Relaxed surfaces of Sr3LaC2N4F5 (Cm)

Miller indices refer to the conventional cell with roughly a = 6.6 Å, b = 11.5 Å, c = 6.7 Å, beta = 119.6°. A slab's termination, or an adsorbate's site, needn't be the most stable one. Unless it was free, the lattice is the bulk crystal's, which may come from another functional.

A (11-2) slab (8 C, 20 F, 4 La, 16 N and 12 Sr atoms), relaxed in r2SCAN with the first 22 atoms held:
60
Lattice="6.6415 0 0 1.748 10.301 0 0 0 28.224" pbc="T T F"
Sr 6.819 7.425 11.995
La 5.052 1.271 12.468
Sr 3.419 4.715 12.459
N 2.554 1.863 12.605
Sr 3.349 8.932 12.991
N 7.513 5.146 13.136
F 5.763 9.37 13.248
C 6.677 4.281 13.374
N 5.837 3.422 13.636
F 0.149 0.388 14.119
N 4.088 6.674 14.146
F 1.385 7.908 14.105
F 4.259 1.406 14.789
F 3.003 4.034 14.812
C 5.023 6.65 14.94
Sr 1.818 1.889 15.144
La 1.799 6.036 15.617
Sr 6.808 9.48 15.608
N 5.943 6.628 15.755
Sr 4.99 3.396 16.14
N 4.261 9.911 16.286
F 0.763 3.834 16.397
F 1.961 1.22 8.045
F 5.911 2.348 8.442
F 4.621 4.842 8.401
N 1.927 7.971 8.439
Sr 3.587 2.619 8.835
C 7.51 7.477 8.829
Sr 0.223 0.205 9.217
N 6.485 6.97 9.274
La 3.874 6.835 9.41
Sr 6.592 4.223 9.812
F 2.382 4.669 9.918
N 4.294 0.434 10.084
C 5.186 9.885 10.264
N 4.315 9.04 10.491
F 4.625 3.182 10.965
N 0.648 2.007 11.068
F 5.138 5.81 11.243
F 2.609 6.956 11.508
F 8.059 9.546 11.625
C 1.609 1.933 11.823
C 3.369 9.085 16.474
N 2.465 8.287 16.682
F 2.916 2.347 17.202
N 5.644 1.121 17.35
F 3.505 5.217 17.298
F 6.432 8.857 18.019
C 6.583 1.011 18.131
F 1.157 6.119 18.058
Sr 5.414 6.562 18.468
La 3.31 0.464 18.642
Sr 1.588 3.77 18.724
N 0.879 0.879 18.92
N 5.673 4.004 19.035
Sr 1.823 8.338 19.175
C 4.751 3.302 19.439
F 4.165 8.545 19.417
N 3.803 2.594 19.798
F 6.806 7.249 20.315

A (010) slab (4 C, 10 F, 2 La, 8 N and 6 Sr atoms), relaxed in r2SCAN with the first 10 atoms held:
30
Lattice="6.5477 0 0 -3.2696 5.7021 0 0 0 29.2531" pbc="T T F"
F 0.386 3.141 13.338
N 4.243 0.588 13.63
Sr 1.623 0.93 13.566
N 3.705 4.276 13.591
C 4.803 1.003 14.643
C 3.168 3.854 14.61
N 2.608 3.439 15.624
N 5.34 1.425 15.662
Sr -0.012 3.781 15.687
F 2.021 0.29 15.915
N 2.976 5.175 9.34
C 5.267 0.201 9.454
N 4.275 0.841 9.837
Sr 1.687 1.028 9.899
F 0.436 3.132 10.285
F 2.57 2.424 11.709
Sr -1.553 2.731 11.712
F -0.849 5.146 11.652
F -0.009 0.842 11.81
La 1.601 4.686 11.753
F -1.644 3.693 17.443
La 3.235 1.835 17.5
F 0.935 5.275 17.544
Sr -3.188 5.582 17.541
F 0.786 2.294 17.601
F 2.071 0.281 18.968
N 2.64 3.692 19.416
Sr 0.052 3.879 19.354
C 3.632 3.052 19.799
N 4.611 2.324 19.913

A (11-2) slab (8 C, 20 F, 4 La, 16 N and 12 Sr atoms), relaxed in r2SCAN with the first 23 atoms held:
60
Lattice="6.6415 0 0 1.748 10.301 0 0 0 27.7699" pbc="T T F"
F 4.259 1.406 11.654
F 3.003 4.034 11.677
C 5.023 6.65 11.805
Sr 1.818 1.889 12.009
La 1.799 6.036 12.482
Sr 6.808 9.48 12.473
N 5.943 6.628 12.62
Sr 4.99 3.396 13.005
N 4.261 9.911 13.15
F 0.763 3.834 13.262
C 3.424 9.046 13.389
N 2.584 8.187 13.651
F 3.026 2.372 14.119
F 3.538 5.153 14.134
N 5.729 1.138 14.16
F 7.648 6.171 14.804
F 6.392 8.799 14.827
C 6.663 1.114 14.955
Sr 5.207 6.654 15.159
La 3.44 0.5 15.632
Sr 1.807 3.944 15.623
N 0.942 1.092 15.77
Sr 1.737 8.161 16.155
F 4.246 3.117 8.144
F 5.017 6.461 8.062
N 0.604 2.102 8.174
F 2.429 7.196 8.408
F 7.808 9.676 8.586
C 1.564 1.676 8.777
Sr 3.398 5.108 9.015
Sr 6.829 7.447 8.973
La 5.097 1.406 9.336
N 2.494 1.2 9.456
Sr 3.298 9 9.752
N 0.921 5.229 10.169
F 5.704 9.196 10.284
C 6.826 4.279 10.412
N 6.108 3.335 10.732
N 4.06 6.68 11.06
F 1.453 7.94 11.074
F 0.145 0.337 11.173
N 5.926 4.345 16.449
F 4.134 8.703 16.53
C 5.044 3.511 16.617
N 4.151 2.692 16.834
F 6.285 7.136 17.275
F 6.722 10.011 17.428
N 2.392 5.9 17.462
F 1.455 3.296 18.213
C 3.335 5.781 18.235
Sr 0.253 1.055 18.259
F 2.67 0.748 18.747
La 6.736 5.298 18.716
Sr 4.943 8.598 18.811
N 4.275 5.623 19.022
N 2.35 8.894 19.09
Sr 3.55 2.948 19.259
C 1.445 8.171 19.502
F 5.869 2.96 19.55
N 7.159 7.446 19.876

A (110) slab (4 C, 10 F, 2 La, 8 N and 6 Sr atoms), relaxed in r2SCAN with the first 14 atoms held:
30
Lattice="6.5477 0 0 -1.6348 6.4372 0 0 0 25.356" pbc="T T F"
N 0.974 6.267 10.773
Sr 6.535 0.038 11.051
F 0.851 2.307 11.524
F 5.299 4.085 11.518
C 1.533 5.542 11.594
Sr 3.298 2.5 11.913
N 2.07 4.816 12.424
F 5.299 1.222 12.932
La 0.016 3.337 13.609
F 4.151 3.542 14.024
C 1.533 0.397 14.135
N 2.07 1.498 14.063
N -0.661 5.742 14.213
Sr 3.266 5.836 14.547
F 0.587 5.113 7.888
La 3.201 0.627 8.634
F 0.87 1.088 8.878
N 3.494 5.429 9.042
N 2.762 3.085 9.115
C 3.147 4.256 9.066
Sr 0.146 3.342 9.453
F 4.932 1.661 10.047
F 1.547 4.15 15.346
N 5.894 2.233 15.767
Sr 3.319 2.532 16.155
F 3.594 0.177 16.408
C 0.218 1.839 16.56
F 4.221 4.761 16.655
Sr -0.059 5.423 16.799
N 1.107 1.462 17.306

A (22-1) slab (8 C, 20 F, 4 La, 16 N and 12 Sr atoms), relaxed in r2SCAN with the first 23 atoms held:
60
Lattice="6.6415 0 0 -0.0292 11.3605 0 0 0 26.6128" pbc="T T F"
Sr 1.789 7.572 11.275
N 5.807 9.677 11.713
N 5.7 5.366 11.845
Sr 3.419 0.014 12.134
La 3.411 3.788 12.131
F 5.15 1.924 12.313
C -0.007 4.692 12.265
C 0.006 10.372 12.282
N 0.913 4.002 12.7
F 2.997 6.085 12.848
F 2.974 9.039 12.875
N 0.843 11.051 12.869
Sr 4.96 7.58 13.081
F 2.618 1.931 13.532
F 0.734 7.61 13.589
Sr 0.177 1.905 14.131
N 4.196 4.01 14.569
N 4.059 11.059 14.7
Sr 1.778 5.707 14.99
La 1.77 9.481 14.987
C 5.036 4.705 15.137
C 4.993 10.385 15.121
F 3.509 7.617 15.169
F 5.187 1.889 7.781
F 4.581 7.693 7.932
Sr 3.071 1.854 8.561
N 1.172 3.764 8.808
N 0.672 10.97 9.009
Sr 5.06 5.774 9.326
La 5.125 9.411 9.339
C 1.836 4.564 9.458
C 1.647 10.361 9.455
F 0.052 7.604 9.629
F 4.524 0.377 9.918
Sr 6.432 1.886 9.913
F 4.504 3.383 9.936
N 2.613 9.76 9.921
N 2.533 5.328 10.137
F 4.226 7.605 10.743
F 2.286 1.862 10.834
N 5.924 9.713 15.575
N 5.855 5.421 15.722
F 1.394 0.363 15.914
F 1.372 3.376 15.893
Sr 3.373 1.901 16.033
F 5.789 1.988 16.378
F 0.915 7.617 16.384
Sr 5.092 7.714 16.971
N 2.887 9.316 17.511
La 6.537 3.986 17.748
Sr 6.438 0.055 17.787
C 3.397 10.427 17.777
C 3.184 4.591 17.923
N 2.238 5.391 17.853
N 3.924 0.15 17.988
N 4.091 3.783 17.957
F 6.321 9.14 18.642
F 6.135 6.205 18.678
Sr 1.484 7.619 18.683
F 0.501 2.075 18.857
